Hf15Co (Cmmm)

Hf15Co was derived from V15Co (Cmmm; itself a constructed crystal) by replacing V by Hf.

We optimised the atoms and lattice with plane-wave PBEsol, keeping the symmetry. We then ran the hybrid HSE06 on the result. For comparison we relaxed it with the machine-learned potential SevenNet-0 and r2SCAN.

Computing times, on virtual CPUs of a shared AMD EPYC server
Method | k-points | One run
PBEsol | 7×7×4 | 2.6 min on 6 CPUs
r2SCAN | 7×7×4 | 3 min on 2 CPUs
HSE06 | 7×7×4 | 3.5 min on 16 CPUs
HSEsol | 7×7×4 | 3.9 min on 16 CPUs
SevenNet-0 | n/a | under 1 s on 1 CPU
One run is the wall time to compute the 16-atom cell from scratch, at fixed geometry with those k-points, plus any analysis of its bands, orbitals and charges, which differs between methods.

A machine-learned potential finds that this structure, once disturbed, distorts and gains at least 47 meV per atom. The properties listed below are for a state with no moment on Co. HSE06 tends to make a metal's bands too wide and its moments too large, so a GGA is often nearer to measurement. The density of states is a broadened average over interpolated bands, and can be 20% or more from the value at the Fermi level itself.

The crystal is orthorhombic (Cmmm). Its primitive cell in extended XYZ format, in Å:
16
Lattice="3.6464 -4.8009 0 3.6464 4.8009 0 0 0 9.4416" pbc="T T T"
Hf 0 0 0
Hf 3.646 0 0
Hf 3.646 0 4.721
Hf 1.823 2.4 0
Hf 1.823 -2.4 0
Hf 1.823 2.4 4.721
Hf 1.823 -2.4 4.721
Hf 3.646 -2.085 2.352
Hf 3.646 2.085 7.09
Hf 3.646 2.085 2.352
Hf 3.646 -2.085 7.09
Hf 1.521 0 2.568
Hf 5.771 0 6.873
Hf 5.771 0 2.568
Hf 1.521 0 6.873
Co 0 0 4.721

At 0 K, PBEsol finds almost no stiffness against one strain. In PBEsol it is unstable against its elements.

Method | Formation energy (eV/atom) | Volume per atom (Å³) | Bulk modulus (GPa) | Density of states within 0.4 eV of E_F (states/eV per atom)
PBEsol | 0.085 | 20.66 | n/a | 1.40
HSE06 | n/a | n/a | n/a | 1.04
SevenNet-0 | 0.017 | 21.41 | 98 | n/a
r2SCAN | 0.126 | 21.40 | n/a | 1.32

It has no band gap in PBEsol, and the states at the Fermi level are mainly Hf d. It has none in HSE06 or HSEsol either.